Relaxed structures from a DFT study of an adlayer of (CH3)3CN on Mo/Si-terminated tetragonal MoSi2(110)

They can include metastable forms and reference structures, such as a clean host or a free molecule. Learned potentials proposed many of the starting structures, and made any amorphous part.

A slab (C4H9Mo36NSi72), relaxed in rev-vdW-DF2 with the first 54 atoms held:
122
Lattice="13.6297 0 0 -6.8034 11.8102 0 0 0 25" pbc="T T F"
Si 3.422 0.648 6
Si 7.966 0.648 6
Si 12.509 0.648 6
Mo 1.138 1.968 6
Mo 5.681 1.968 6
Mo 10.224 1.968 6
Si -1.147 3.289 6
Si 3.396 3.289 6
Si 7.94 3.289 6
Si 1.154 4.585 6
Si 5.698 4.585 6
Si 10.241 4.585 6
Mo -1.13 5.905 6
Mo 3.413 5.905 6
Mo 7.956 5.905 6
Si -3.415 7.226 6
Si 1.129 7.226 6
Si 5.672 7.226 6
Si -1.113 8.521 6
Si 3.43 8.521 6
Si 7.973 8.521 6
Mo -3.398 9.842 6
Mo 1.145 9.842 6
Mo 5.689 9.842 6
Si -5.683 11.162 6
Si -1.139 11.162 6
Si 3.404 11.162 6
Mo 0 0 8.274
Mo 4.543 0 8.274
Mo 9.086 0 8.274
Si 2.259 1.321 8.274
Si 6.802 1.321 8.274
Si 11.345 1.321 8.274
Si 0.017 2.616 8.274
Si 4.56 2.616 8.274
Si 9.103 2.616 8.274
Mo -2.268 3.937 8.274
Mo 2.275 3.937 8.274
Mo 6.819 3.937 8.274
Si -0.009 5.257 8.274
Si 4.534 5.257 8.274
Si 9.077 5.257 8.274
Si -2.251 6.553 8.274
Si 2.292 6.553 8.274
Si 6.835 6.553 8.274
Mo -4.536 7.873 8.274
Mo 0.008 7.873 8.274
Mo 4.551 7.873 8.274
Si -2.277 9.194 8.274
Si 2.266 9.194 8.274
Si 6.809 9.194 8.274
Si -4.519 10.49 8.274
Si 0.024 10.49 8.274
Si 4.568 10.49 8.274
Si 3.437 0.639 10.529
Mo 5.679 1.971 10.521
Mo 10.226 1.965 10.521
Si -1.161 3.297 10.532
Mo -1.126 5.904 10.522
Mo 3.422 5.92 10.504
Mo 7.958 5.904 10.52
Mo -3.401 9.841 10.522
Mo 1.144 9.843 10.52
Mo 5.682 9.83 10.508
Si 7.962 0.649 10.574
Si 12.503 0.634 10.576
Mo 1.137 1.968 10.571
Si 3.404 3.304 10.578
Si 7.941 3.288 10.574
Si 1.165 4.598 10.576
Si 5.699 4.588 10.564
Si 10.24 4.584 10.575
Si -3.412 7.223 10.574
Si 1.132 7.228 10.563
Si 5.673 7.225 10.567
Si -1.114 8.522 10.574
Si 3.429 8.522 10.566
Si 7.973 8.518 10.564
Si -5.691 11.149 10.578
Si -1.138 11.161 10.575
Si 3.402 11.16 10.563
Mo 4.532 0.003 12.717
Mo -2.26 3.928 12.72
Mo 2.286 3.949 12.732
Mo 6.817 3.944 12.711
Mo 0.016 7.873 12.712
Mo 4.551 7.873 12.717
Mo 9.09 7.868 12.712
Mo 2.282 11.804 12.712
Mo 6.814 11.783 12.73
Si 2.335 1.272 12.774
Si 6.769 1.338 12.839
Si 11.317 1.32 12.84
Si 4.586 2.614 12.847
Si 9.127 2.599 12.837
Si -0.063 2.665 12.787
Si -0.027 5.276 12.841
Si 4.509 5.26 12.802
Si 9.049 5.271 12.838
Si -2.221 6.534 12.84
Si 2.308 6.533 12.8
Si 6.857 6.54 12.828
Si -2.305 9.208 12.836
Si 2.244 9.206 12.828
Si 6.797 9.205 12.801
Si 0.052 10.47 12.839
Si 4.582 10.483 12.799
Si -4.507 10.462 12.851
N 1.195 2.065 13.993
H 0.16 0.092 15.482
C 1.177 2.023 15.495
H 2.711 0.47 15.631
H 12.689 1.499 15.642
H 3.349 2.137 15.684
H -0.024 3.84 15.684
H 1.741 4.12 15.689
C 0.039 1.095 15.937
C 2.518 1.489 16.004
C 0.942 3.439 16.03
H 0.044 0.964 17.03
H 2.513 1.455 17.103
H 0.941 3.435 17.13

A slab (C4H9Mo36NSi72), relaxed in rev-vdW-DF2 with the first 54 atoms held:
122
Lattice="13.6297 0 0 -6.8034 11.8102 0 0 0 25" pbc="T T F"
Si 3.422 0.648 6
Si 7.966 0.648 6
Si 12.509 0.648 6
Mo 1.138 1.968 6
Mo 5.681 1.968 6
Mo 10.224 1.968 6
Si -1.147 3.289 6
Si 3.396 3.289 6
Si 7.94 3.289 6
Si 1.154 4.585 6
Si 5.698 4.585 6
Si 10.241 4.585 6
Mo -1.13 5.905 6
Mo 3.413 5.905 6
Mo 7.956 5.905 6
Si -3.415 7.226 6
Si 1.129 7.226 6
Si 5.672 7.226 6
Si -1.113 8.521 6
Si 3.43 8.521 6
Si 7.973 8.521 6
Mo -3.398 9.842 6
Mo 1.145 9.842 6
Mo 5.689 9.842 6
Si -5.683 11.162 6
Si -1.139 11.162 6
Si 3.404 11.162 6
Mo 0 0 8.274
Mo 4.543 0 8.274
Mo 9.086 0 8.274
Si 2.259 1.321 8.274
Si 6.802 1.321 8.274
Si 11.345 1.321 8.274
Si 0.017 2.616 8.274
Si 4.56 2.616 8.274
Si 9.103 2.616 8.274
Mo -2.268 3.937 8.274
Mo 2.275 3.937 8.274
Mo 6.819 3.937 8.274
Si -0.009 5.257 8.274
Si 4.534 5.257 8.274
Si 9.077 5.257 8.274
Si -2.251 6.553 8.274
Si 2.292 6.553 8.274
Si 6.835 6.553 8.274
Mo -4.536 7.873 8.274
Mo 0.008 7.873 8.274
Mo 4.551 7.873 8.274
Si -2.277 9.194 8.274
Si 2.266 9.194 8.274
Si 6.809 9.194 8.274
Si -4.519 10.49 8.274
Si 0.024 10.49 8.274
Si 4.568 10.49 8.274
Si 3.436 0.641 10.534
Mo 5.678 1.971 10.521
Mo 10.225 1.965 10.521
Si -1.16 3.297 10.531
Mo -1.126 5.904 10.521
Mo 3.423 5.923 10.501
Mo 7.959 5.904 10.52
Mo -3.402 9.841 10.521
Mo 1.143 9.844 10.52
Mo 5.682 9.83 10.508
Si 7.961 0.649 10.573
Si 12.501 0.634 10.578
Mo 1.138 1.968 10.574
Si 3.404 3.307 10.577
Si 7.94 3.288 10.573
Si 1.166 4.6 10.577
Si 5.698 4.589 10.563
Si 10.24 4.584 10.576
Si -3.411 7.222 10.573
Si 1.132 7.229 10.563
Si 5.674 7.226 10.566
Si -1.114 8.522 10.573
Si 3.429 8.523 10.566
Si 7.973 8.517 10.563
Si -5.692 11.15 10.576
Si -1.14 11.162 10.576
Si 3.4 11.161 10.563
Mo 4.528 0.001 12.721
Mo -2.258 3.925 12.719
Mo 6.814 3.944 12.711
Mo 2.284 3.955 12.734
Mo 0.016 7.875 12.711
Mo 4.55 7.872 12.716
Mo 9.093 7.867 12.712
Mo 2.277 11.805 12.712
Mo 6.801 11.771 12.73
Si 2.333 1.278 12.792
Si 6.766 1.337 12.841
Si 11.313 1.314 12.848
Si 4.584 2.61 12.841
Si 9.127 2.6 12.835
Si -0.059 2.653 12.781
Si -0.025 5.277 12.843
Si 4.509 5.261 12.799
Si 9.048 5.268 12.838
Si -2.217 6.531 12.84
Si 2.308 6.533 12.8
Si 6.857 6.539 12.827
Si -2.302 9.205 12.835
Si 2.243 9.206 12.828
Si 6.798 9.194 12.798
Si -4.508 10.461 12.84
Si 0.048 10.471 12.838
Si 4.574 10.481 12.799
N 1.239 2.149 13.997
H -0.223 0.422 15.405
C 1.19 2.084 15.495
H -0.825 2.922 15.632
H -5.311 11.732 15.605
H 3.32 1.64 15.687
H 0.481 4.137 15.706
H 2.923 3.379 15.762
C 0.741 0.672 15.894
C 0.19 3.12 16.014
C 2.584 2.372 16.057
H 0.583 0.597 16.981
H 0.155 3.089 17.113
H 2.568 2.32 17.156

A slab (C8H18Mo36N2Si72), relaxed in rev-vdW-DF2 with the first 54 atoms held:
136
Lattice="13.6297 0 0 -6.8034 11.8102 0 0 0 25" pbc="T T F"
Si 3.422 0.648 6
Si 7.966 0.648 6
Si 12.509 0.648 6
Mo 1.138 1.968 6
Mo 5.681 1.968 6
Mo 10.224 1.968 6
Si -1.147 3.289 6
Si 3.396 3.289 6
Si 7.94 3.289 6
Si 1.154 4.585 6
Si 5.698 4.585 6
Si 10.241 4.585 6
Mo -1.13 5.905 6
Mo 3.413 5.905 6
Mo 7.956 5.905 6
Si -3.415 7.226 6
Si 1.129 7.226 6
Si 5.672 7.226 6
Si -1.113 8.521 6
Si 3.43 8.521 6
Si 7.973 8.521 6
Mo -3.398 9.842 6
Mo 1.145 9.842 6
Mo 5.689 9.842 6
Si -5.683 11.162 6
Si -1.139 11.162 6
Si 3.404 11.162 6
Mo 0 0 8.274
Mo 4.543 0 8.274
Mo 9.086 0 8.274
Si 2.259 1.321 8.274
Si 6.802 1.321 8.274
Si 11.345 1.321 8.274
Si 0.017 2.616 8.274
Si 4.56 2.616 8.274
Si 9.103 2.616 8.274
Mo -2.268 3.937 8.274
Mo 2.275 3.937 8.274
Mo 6.819 3.937 8.274
Si -0.009 5.257 8.274
Si 4.534 5.257 8.274
Si 9.077 5.257 8.274
Si -2.251 6.553 8.274
Si 2.292 6.553 8.274
Si 6.835 6.553 8.274
Mo -4.536 7.873 8.274
Mo 0.008 7.873 8.274
Mo 4.551 7.873 8.274
Si -2.277 9.194 8.274
Si 2.266 9.194 8.274
Si 6.809 9.194 8.274
Si -4.519 10.49 8.274
Si 0.024 10.49 8.274
Si 4.568 10.49 8.274
Si 3.435 0.638 10.538
Mo 5.683 1.97 10.525
Mo 10.236 1.983 10.504
Si -1.16 3.296 10.528
Mo -1.133 5.895 10.513
Mo 3.417 5.915 10.513
Mo 7.956 5.905 10.522
Si 3.443 8.514 10.528
Mo -3.4 9.84 10.525
Mo 5.677 9.827 10.504
Si -1.152 11.172 10.537
Si 12.503 0.634 10.571
Si 7.977 0.664 10.578
Mo 1.139 1.966 10.575
Si 3.406 3.3 10.579
Si 7.946 3.291 10.566
Si 1.163 4.592 10.57
Si 5.7 4.586 10.568
Si 10.241 4.588 10.569
Si -3.416 7.224 10.568
Si 1.121 7.218 10.57
Si 5.672 7.223 10.569
Si -1.122 8.511 10.579
Si 7.967 8.52 10.566
Mo 1.145 9.845 10.575
Si -5.694 11.146 10.578
Si 3.411 11.176 10.571
Mo 4.543 0 12.725
Mo 9.096 0.012 12.729
Mo -2.257 3.933 12.719
Mo 6.832 3.942 12.709
Mo 2.296 3.962 12.722
Mo -0.012 7.848 12.722
Mo 4.541 7.878 12.719
Mo 9.081 7.868 12.709
Mo 6.818 11.798 12.729
Si 2.329 1.284 12.788
Si 6.79 1.339 12.846
Si 11.317 1.318 12.815
Si 9.13 2.595 12.808
Si -0.061 2.658 12.788
Si -0.014 5.278 12.817
Si 4.518 5.266 12.81
Si 9.053 5.275 12.832
Si -2.235 6.545 12.81
Si 2.297 6.532 12.817
Si 6.86 6.535 12.832
Si 2.344 9.152 12.789
Si 6.783 9.215 12.809
Si -4.507 10.47 12.846
Si -0.046 10.525 12.787
Si 4.597 10.492 12.815
Si 4.598 2.614 12.861
Si -2.314 9.195 12.861
N 1.026 1.794 14.002
N 1.259 10.021 14.001
H 2.422 3.554 15.44
H -0.105 8.234 15.435
C 1.053 1.856 15.499
C 1.229 9.96 15.499
H 0.693 4.009 15.608
H 1.632 7.815 15.611
H 7.232 0.169 15.711
H 12.982 0.513 15.738
H 3.087 1.071 15.658
H -1.091 2.241 15.664
H 3.38 9.618 15.668
H -0.82 10.705 15.655
H 2.902 11.336 15.741
H -4.99 11.632 15.716
C 1.458 3.277 15.912
C 0.851 8.531 15.911
C 2.074 0.845 16.029
C -0.341 1.528 16.043
C 2.615 10.316 16.045
C 0.188 10.952 16.026
H 1.591 3.351 17.002
H 0.714 8.456 17.001
H 2.096 0.876 17.129
H -0.34 1.577 17.142
H 2.614 10.268 17.145
H 0.166 10.923 17.125

A slab (C8H18Mo36N2Si72), relaxed in rev-vdW-DF2 with the first 54 atoms held:
136
Lattice="13.6297 0 0 -6.8034 11.8102 0 0 0 25" pbc="T T F"
Si 3.422 0.648 6
Si 7.966 0.648 6
Si 12.509 0.648 6
Mo 1.138 1.968 6
Mo 5.681 1.968 6
Mo 10.224 1.968 6
Si -1.147 3.289 6
Si 3.396 3.289 6
Si 7.94 3.289 6
Si 1.154 4.585 6
Si 5.698 4.585 6
Si 10.241 4.585 6
Mo -1.13 5.905 6
Mo 3.413 5.905 6
Mo 7.956 5.905 6
Si -3.415 7.226 6
Si 1.129 7.226 6
Si 5.672 7.226 6
Si -1.113 8.521 6
Si 3.43 8.521 6
Si 7.973 8.521 6
Mo -3.398 9.842 6
Mo 1.145 9.842 6
Mo 5.689 9.842 6
Si -5.683 11.162 6
Si -1.139 11.162 6
Si 3.404 11.162 6
Mo 0 0 8.274
Mo 4.543 0 8.274
Mo 9.086 0 8.274
Si 2.259 1.321 8.274
Si 6.802 1.321 8.274
Si 11.345 1.321 8.274
Si 0.017 2.616 8.274
Si 4.56 2.616 8.274
Si 9.103 2.616 8.274
Mo -2.268 3.937 8.274
Mo 2.275 3.937 8.274
Mo 6.819 3.937 8.274
Si -0.009 5.257 8.274
Si 4.534 5.257 8.274
Si 9.077 5.257 8.274
Si -2.251 6.553 8.274
Si 2.292 6.553 8.274
Si 6.835 6.553 8.274
Mo -4.536 7.873 8.274
Mo 0.008 7.873 8.274
Mo 4.551 7.873 8.274
Si -2.277 9.194 8.274
Si 2.266 9.194 8.274
Si 6.809 9.194 8.274
Si -4.519 10.49 8.274
Si 0.024 10.49 8.274
Si 4.568 10.49 8.274
Si 3.436 0.64 10.536
Mo 5.683 1.971 10.525
Mo 10.232 1.977 10.512
Si -1.161 3.295 10.527
Mo -1.136 5.889 10.506
Mo 3.416 5.916 10.512
Mo 7.956 5.904 10.522
Si 3.442 8.512 10.527
Mo -3.399 9.841 10.525
Mo 5.678 9.829 10.506
Si -1.153 11.17 10.536
Si 12.504 0.633 10.572
Si 7.973 0.661 10.579
Mo 1.138 1.966 10.574
Si 3.404 3.302 10.579
Si 7.943 3.291 10.568
Si 1.16 4.593 10.57
Si 5.698 4.588 10.568
Si 10.239 4.585 10.569
Si -3.415 7.222 10.567
Si 1.118 7.215 10.571
Si 5.673 7.224 10.569
Si -1.123 8.507 10.58
Si 7.97 8.52 10.567
Mo 1.143 9.841 10.574
Si -5.691 11.147 10.579
Si 3.408 11.171 10.57
Mo 4.548 0.009 12.724
Mo 9.103 0.023 12.722
Mo -2.256 3.938 12.719
Mo 6.825 3.949 12.71
Mo 2.288 3.963 12.722
Mo 0 7.868 12.729
Mo 4.546 7.884 12.719
Mo 9.089 7.865 12.708
Mo 6.825 11.802 12.729
Si 2.333 1.286 12.784
Si 11.326 1.322 12.819
Si 9.127 2.604 12.813
Si -0.063 2.66 12.787
Si -0.017 5.291 12.819
Si 4.513 5.271 12.812
Si 9.053 5.277 12.832
Si -2.223 6.55 12.807
Si 2.303 6.537 12.818
Si 6.864 6.542 12.832
Si 2.345 9.147 12.786
Si 6.792 9.217 12.808
Si -0.042 10.539 12.784
Si 4.602 10.5 12.819
Si 6.794 1.35 12.855
Si 4.59 2.623 12.853
Si -2.305 9.204 12.856
Si -4.495 10.47 12.853
N 1.045 1.82 14
N 1.067 9.69 14
C 1.073 1.872 15.499
H 2.486 3.536 15.463
C 1.1 9.729 15.499
H 2.026 11.705 15.473
H 0.768 4.032 15.616
H 3.192 10.349 15.622
H 12.967 0.57 15.725
H 3.087 1.035 15.655
H -1.061 2.309 15.663
H 0.637 7.608 15.704
H 2.385 7.97 15.662
H -1.062 9.515 15.703
H -0.501 11.209 15.657
H -5.022 11.628 15.699
C 1.511 3.28 15.923
C 2.198 10.709 15.929
C 2.067 0.831 16.022
C -0.33 1.574 16.038
C 1.41 8.326 16.03
C -0.259 10.198 16.023
H 1.634 3.342 17.015
H 2.2 10.841 17.023
H 2.087 0.852 17.122
H -0.33 1.614 17.138
H 1.435 8.333 17.13
H -0.247 10.224 17.123

A slab (C8H18Mo36N2Si72), relaxed in rev-vdW-DF2 with the first 54 atoms held:
136
Lattice="13.6297 0 0 -6.8034 11.8102 0 0 0 25" pbc="T T F"
Si 3.422 0.648 6
Si 7.966 0.648 6
Si 12.509 0.648 6
Mo 1.138 1.968 6
Mo 5.681 1.968 6
Mo 10.224 1.968 6
Si -1.147 3.289 6
Si 3.396 3.289 6
Si 7.94 3.289 6
Si 1.154 4.585 6
Si 5.698 4.585 6
Si 10.241 4.585 6
Mo -1.13 5.905 6
Mo 3.413 5.905 6
Mo 7.956 5.905 6
Si -3.415 7.226 6
Si 1.129 7.226 6
Si 5.672 7.226 6
Si -1.113 8.521 6
Si 3.43 8.521 6
Si 7.973 8.521 6
Mo -3.398 9.842 6
Mo 1.145 9.842 6
Mo 5.689 9.842 6
Si -5.683 11.162 6
Si -1.139 11.162 6
Si 3.404 11.162 6
Mo 0 0 8.274
Mo 4.543 0 8.274
Mo 9.086 0 8.274
Si 2.259 1.321 8.274
Si 6.802 1.321 8.274
Si 11.345 1.321 8.274
Si 0.017 2.616 8.274
Si 4.56 2.616 8.274
Si 9.103 2.616 8.274
Mo -2.268 3.937 8.274
Mo 2.275 3.937 8.274
Mo 6.819 3.937 8.274
Si -0.009 5.257 8.274
Si 4.534 5.257 8.274
Si 9.077 5.257 8.274
Si -2.251 6.553 8.274
Si 2.292 6.553 8.274
Si 6.835 6.553 8.274
Mo -4.536 7.873 8.274
Mo 0.008 7.873 8.274
Mo 4.551 7.873 8.274
Si -2.277 9.194 8.274
Si 2.266 9.194 8.274
Si 6.809 9.194 8.274
Si -4.519 10.49 8.274
Si 0.024 10.49 8.274
Si 4.568 10.49 8.274
Si 3.437 0.641 10.527
Mo 5.673 1.96 10.512
Mo 10.222 1.966 10.525
Si -1.162 3.297 10.535
Si 10.254 4.577 10.537
Mo -1.13 5.907 10.525
Mo 3.423 5.918 10.507
Si 5.658 7.235 10.527
Mo 1.146 9.843 10.521
Mo 5.685 9.831 10.511
Mo -3.392 9.857 10.506
Si 7.962 0.646 10.568
Si 12.501 0.635 10.579
Mo 1.137 1.97 10.573
Si 3.4 3.303 10.571
Si 7.932 3.276 10.579
Si 1.162 4.6 10.579
Si 5.693 4.575 10.57
Mo 7.958 5.905 10.574
Si -3.406 7.24 10.58
Si 1.131 7.227 10.567
Si -1.114 8.525 10.567
Si 3.428 8.523 10.569
Si 7.983 8.533 10.572
Si -5.688 11.154 10.57
Si -1.137 11.162 10.569
Si 3.404 11.159 10.568
Mo 4.532 -0.001 12.72
Mo 2.275 3.944 12.728
Mo 6.802 3.913 12.722
Mo 11.357 3.929 12.724
Mo -4.53 7.879 12.729
Mo 0.012 7.882 12.708
Mo 4.556 7.864 12.72
Mo 2.277 11.798 12.71
Mo 6.816 11.789 12.723
Si 2.341 1.276 12.786
Si 6.779 1.333 12.812
Si 4.579 2.615 12.818
Si -0.059 2.653 12.781
Si 4.499 5.247 12.819
Si 9.143 5.211 12.786
Si 2.309 6.53 12.808
Si 6.755 6.601 12.784
Si -2.306 9.198 12.807
Si 2.237 9.206 12.832
Si 6.798 9.213 12.818
Si -4.51 10.456 12.819
Si 0.049 10.47 12.832
Si 4.592 10.477 12.812
Si 11.316 1.314 12.854
Si 9.113 2.587 12.854
Si -0.032 5.278 12.856
Si -2.223 6.543 12.854
N 1.211 2.083 13.999
N 8.028 6.054 14
H -0.084 0.27 15.486
C 1.191 2.041 15.5
H 7.181 3.978 15.456
C 7.986 6.006 15.499
H 5.935 5.26 15.609
H -5.136 11.723 15.632
H 3.354 1.779 15.666
H -0.881 2.72 15.65
H 2.816 3.481 15.701
H 0.326 4.035 15.697
H 9.669 4.624 15.667
H -3.5 6.348 15.715
H 6.592 7.681 15.656
H 8.313 8.151 15.723
C 0.87 0.607 15.937
C 6.947 4.957 15.918
C 2.566 2.457 16.03
C 0.119 3.002 16.019
C 9.367 5.619 16.032
C 7.583 7.384 16.034
H 0.759 0.547 17.031
H 6.947 4.817 17.01
H 2.571 2.436 17.131
H 0.098 2.98 17.119
H 9.35 5.592 17.132
H 7.544 7.368 17.134

A slab (C8H18Mo36N2Si72), relaxed in rev-vdW-DF2 with the first 54 atoms held:
136
Lattice="13.6297 0 0 -6.8034 11.8102 0 0 0 25" pbc="T T F"
Si 3.422 0.648 6
Si 7.966 0.648 6
Si 12.509 0.648 6
Mo 1.138 1.968 6
Mo 5.681 1.968 6
Mo 10.224 1.968 6
Si -1.147 3.289 6
Si 3.396 3.289 6
Si 7.94 3.289 6
Si 1.154 4.585 6
Si 5.698 4.585 6
Si 10.241 4.585 6
Mo -1.13 5.905 6
Mo 3.413 5.905 6
Mo 7.956 5.905 6
Si -3.415 7.226 6
Si 1.129 7.226 6
Si 5.672 7.226 6
Si -1.113 8.521 6
Si 3.43 8.521 6
Si 7.973 8.521 6
Mo -3.398 9.842 6
Mo 1.145 9.842 6
Mo 5.689 9.842 6
Si -5.683 11.162 6
Si -1.139 11.162 6
Si 3.404 11.162 6
Mo 0 0 8.274
Mo 4.543 0 8.274
Mo 9.086 0 8.274
Si 2.259 1.321 8.274
Si 6.802 1.321 8.274
Si 11.345 1.321 8.274
Si 0.017 2.616 8.274
Si 4.56 2.616 8.274
Si 9.103 2.616 8.274
Mo -2.268 3.937 8.274
Mo 2.275 3.937 8.274
Mo 6.819 3.937 8.274
Si -0.009 5.257 8.274
Si 4.534 5.257 8.274
Si 9.077 5.257 8.274
Si -2.251 6.553 8.274
Si 2.292 6.553 8.274
Si 6.835 6.553 8.274
Mo -4.536 7.873 8.274
Mo 0.008 7.873 8.274
Mo 4.551 7.873 8.274
Si -2.277 9.194 8.274
Si 2.266 9.194 8.274
Si 6.809 9.194 8.274
Si -4.519 10.49 8.274
Si 0.024 10.49 8.274
Si 4.568 10.49 8.274
Si 3.437 0.642 10.54
Mo 5.682 1.97 10.525
Mo 10.231 1.977 10.512
Si -1.16 3.297 10.527
Mo -1.136 5.888 10.505
Mo 3.42 5.923 10.504
Mo 7.956 5.905 10.522
Si 3.443 8.514 10.527
Mo -3.399 9.839 10.525
Mo 5.681 9.834 10.513
Si -1.155 11.169 10.537
Si 12.504 0.637 10.572
Si 7.97 0.661 10.579
Mo 1.142 1.968 10.576
Si 3.404 3.307 10.577
Si 7.94 3.291 10.568
Si 1.163 4.598 10.572
Si 5.696 4.591 10.566
Si 10.238 4.583 10.57
Si -3.413 7.219 10.566
Si 1.121 7.213 10.571
Si 5.675 7.227 10.569
Si -1.121 8.504 10.578
Si 7.973 8.519 10.568
Mo 1.143 9.842 10.574
Si -5.688 11.151 10.577
Si 3.406 11.173 10.57
Mo 9.096 0.026 12.722
Mo -2.259 3.93 12.718
Mo 6.818 3.949 12.709
Mo 2.278 3.952 12.729
Mo 0.004 7.862 12.728
Mo 4.543 7.88 12.719
Mo 9.096 7.86 12.709
Mo -2.261 11.808 12.727
Mo 6.809 11.783 12.722
Si 2.332 1.28 12.797
Si 11.321 1.312 12.825
Si 4.584 2.612 12.842
Si 9.12 2.604 12.809
Si -0.057 2.655 12.779
Si -0.019 5.284 12.82
Si 4.503 5.27 12.807
Si 9.049 5.269 12.833
Si -2.217 6.541 12.809
Si 2.305 6.525 12.818
Si 6.864 6.54 12.832
Si 2.343 9.146 12.788
Si -2.299 9.193 12.847
Si 6.794 9.202 12.809
Si -0.044 10.532 12.784
Si 4.588 10.496 12.819
Si 6.782 1.349 12.863
Si -4.499 10.46 12.851
N 1.236 2.153 14.002
N 1.057 9.673 14
H -0.203 0.421 15.435
C 1.187 2.102 15.5
C 1.09 9.726 15.499
H 1.823 11.781 15.45
H -0.84 2.909 15.633
H 3.113 10.544 15.615
H -5.286 11.756 15.628
H 3.323 1.691 15.695
H 2.903 3.424 15.75
H 0.446 4.146 15.686
H 0.837 7.572 15.731
H 2.54 8.101 15.663
H -1.042 9.309 15.702
H -0.643 11.049 15.657
C 0.759 0.689 15.916
C 2.089 10.812 15.917
C 0.172 3.129 16.009
C 1.539 8.366 16.04
C -0.307 10.065 16.024
C 2.578 2.416 16.058
H 0.611 0.625 17.006
H 2.079 10.958 17.009
H 0.14 3.111 17.109
H 1.577 8.389 17.139
H -0.298 10.093 17.124
H 2.562 2.377 17.158

A slab (C12H27Mo36N3Si72), relaxed in rev-vdW-DF2 with the first 54 atoms held:
150
Lattice="13.6297 0 0 -6.8034 11.8102 0 0 0 25" pbc="T T F"
Si 3.422 0.648 6
Si 7.966 0.648 6
Si 12.509 0.648 6
Mo 1.138 1.968 6
Mo 5.681 1.968 6
Mo 10.224 1.968 6
Si -1.147 3.289 6
Si 3.396 3.289 6
Si 7.94 3.289 6
Si 1.154 4.585 6
Si 5.698 4.585 6
Si 10.241 4.585 6
Mo -1.13 5.905 6
Mo 3.413 5.905 6
Mo 7.956 5.905 6
Si -3.415 7.226 6
Si 1.129 7.226 6
Si 5.672 7.226 6
Si -1.113 8.521 6
Si 3.43 8.521 6
Si 7.973 8.521 6
Mo -3.398 9.842 6
Mo 1.145 9.842 6
Mo 5.689 9.842 6
Si -5.683 11.162 6
Si -1.139 11.162 6
Si 3.404 11.162 6
Mo 0 0 8.274
Mo 4.543 0 8.274
Mo 9.086 0 8.274
Si 2.259 1.321 8.274
Si 6.802 1.321 8.274
Si 11.345 1.321 8.274
Si 0.017 2.616 8.274
Si 4.56 2.616 8.274
Si 9.103 2.616 8.274
Mo -2.268 3.937 8.274
Mo 2.275 3.937 8.274
Mo 6.819 3.937 8.274
Si -0.009 5.257 8.274
Si 4.534 5.257 8.274
Si 9.077 5.257 8.274
Si -2.251 6.553 8.274
Si 2.292 6.553 8.274
Si 6.835 6.553 8.274
Mo -4.536 7.873 8.274
Mo 0.008 7.873 8.274
Mo 4.551 7.873 8.274
Si -2.277 9.194 8.274
Si 2.266 9.194 8.274
Si 6.809 9.194 8.274
Si -4.519 10.49 8.274
Si 0.024 10.49 8.274
Si 4.568 10.49 8.274
Si 3.436 0.643 10.534
Mo 5.676 1.959 10.516
Mo 10.232 1.982 10.509
Si -1.158 3.298 10.532
Si 10.254 4.579 10.534
Mo -1.135 5.896 10.516
Mo 3.421 5.919 10.509
Si 5.66 7.235 10.532
Si 3.443 8.516 10.534
Mo 5.684 9.833 10.516
Mo -3.39 9.856 10.509
Si -1.151 11.171 10.532
Si 12.503 0.639 10.572
Si 7.974 0.661 10.575
Mo 1.14 1.971 10.577
Si 3.403 3.303 10.574
Si 7.935 3.28 10.57
Si 1.163 4.598 10.575
Si 5.692 4.576 10.572
Mo 7.959 5.908 10.576
Si -3.408 7.239 10.574
Si 1.124 7.217 10.569
Si -1.12 8.513 10.572
Si 7.982 8.535 10.575
Mo 1.148 9.844 10.576
Si -5.687 11.154 10.57
Si 3.411 11.175 10.574
Mo 9.087 0.002 12.726
Mo 2.276 3.94 12.726
Mo 6.802 3.913 12.711
Mo 11.354 3.923 12.724
Mo -4.535 7.876 12.726
Mo -0.008 7.85 12.712
Mo 4.544 7.861 12.723
Mo -2.268 11.797 12.724
Mo 6.81 11.785 12.711
Si 2.327 1.275 12.795
Si 6.785 1.333 12.832
Si 11.315 1.304 12.825
Si -0.056 2.646 12.785
Si 4.581 2.607 12.828
Si 9.105 2.581 12.818
Si 4.504 5.241 12.825
Si 9.146 5.211 12.795
Si -0.026 5.27 12.831
Si -2.229 6.543 12.828
Si 2.294 6.519 12.818
Si 6.763 6.584 12.785
Si 2.336 9.148 12.794
Si -2.307 9.178 12.825
Si 6.794 9.206 12.831
Si -4.517 10.455 12.818
Si -0.049 10.521 12.784
Si 4.589 10.48 12.828
N 1.244 2.153 14.009
N 8.061 6.087 14.009
N 1.246 10.016 14.008
H 13.312 0.536 15.457
C 1.203 2.101 15.505
H 6.501 4.469 15.459
C 8.021 6.035 15.505
H -0.31 8.398 15.463
C 1.207 9.966 15.505
H 8.182 3.86 15.611
H 1.371 7.791 15.615
H -5.441 11.736 15.611
H 7.43 0.25 15.699
H 3.302 1.523 15.683
H -0.753 3.064 15.65
H 0.627 4.196 15.702
H 10.12 5.46 15.682
H 6.064 6.996 15.652
H 7.442 8.129 15.7
H 3.307 9.393 15.681
H -0.751 10.925 15.651
H 3.021 11.153 15.747
H 3.019 3.284 15.752
H -3.795 7.22 15.752
C 0.67 0.724 15.921
C 7.489 4.657 15.923
C 0.678 8.589 15.925
C 0.275 3.202 16.024
C 7.092 7.136 16.024
C 0.278 11.066 16.024
C 2.618 2.302 16.056
C 9.435 6.238 16.056
C 2.622 10.171 16.054
H 0.539 0.662 17.013
H 7.36 4.596 17.015
H 0.55 8.53 17.018
H 0.248 3.183 17.125
H 7.065 7.118 17.125
H 0.251 11.05 17.124
H 2.605 2.256 17.156
H 9.423 6.192 17.156
H 2.612 10.127 17.154
